Relaxed surfaces of Ba5LaZn2Ta4O18 (P3)

Miller indices refer to the conventional cell with roughly a = 5.8 Å, c = 14.2 Å. A slab's termination, or an adsorbate's site, needn't be the most stable one. Unless it was free, the lattice is the bulk crystal's, which may come from another functional.

A (0001) slab (10 Ba, 2 La, 36 O, 8 Ta and 4 Zn atoms, net moment 2 μB), relaxed in r2SCAN with the first 22 atoms held:
60
Lattice="5.7803 0 0 0 10.0117 0 0 0 29.9024" pbc="T T F"
Ta 0 3.337 12.685
Ta 2.89 8.343 12.685
Ba 2.89 1.669 13.843
O 5.674 1.759 13.831
O 1.42 4.034 13.831
O 4.467 4.218 13.831
Ba 0 6.674 13.843
O 2.784 6.765 13.831
O 4.31 9.04 13.831
O 1.577 9.224 13.831
Zn 0 0 14.975
Zn 2.89 5.006 14.975
La 0 3.337 16.061
La 2.89 8.343 16.061
O 4.103 0.55 16.177
O 1.315 1.178 16.177
O 3.253 3.279 16.177
O 1.213 5.555 16.177
O 4.205 6.184 16.177
O 0.363 8.284 16.177
Ta 2.89 1.669 17.278
Ta 0 6.674 17.278
Zn 0.016 0.019 8.169
Ba 0.014 3.491 8.987
Ba 2.887 8.173 8.996
O 1.555 0.679 9.241
O 4.416 0.956 9.247
O 5.668 8.353 9.246
O 2.75 3.249 9.256
O 4.415 5.815 9.271
O 1.426 5.962 9.263
Ta 2.903 1.659 10.153
Ta 5.771 6.688 10.175
Ba 2.886 4.993 11.346
Ba 0.005 0.006 11.504
O 1.394 2.434 11.52
O 4.309 2.557 11.522
O 0.059 4.993 11.52
O 4.293 7.474 11.539
O 1.426 7.588 11.531
O 2.966 9.997 11.543
O 4.423 2.377 18.408
O 1.51 2.668 18.4
Ba 2.884 5 18.423
O 5.601 4.995 18.377
O 1.529 7.363 18.4
O 4.406 7.644 18.385
O 2.741 10.008 18.419
Ba 0.007 0.011 18.575
Ta 5.764 3.351 19.788
Ta 2.904 8.323 19.769
O 0.252 1.777 20.689
O 4.193 3.939 20.688
O 1.256 4.435 20.694
O 3.098 6.662 20.693
O 1.444 8.987 20.692
O 4.223 9.253 20.678
Ba 2.883 1.497 21.005
Ba 5.779 6.864 21.024
Zn 2.863 4.974 21.749
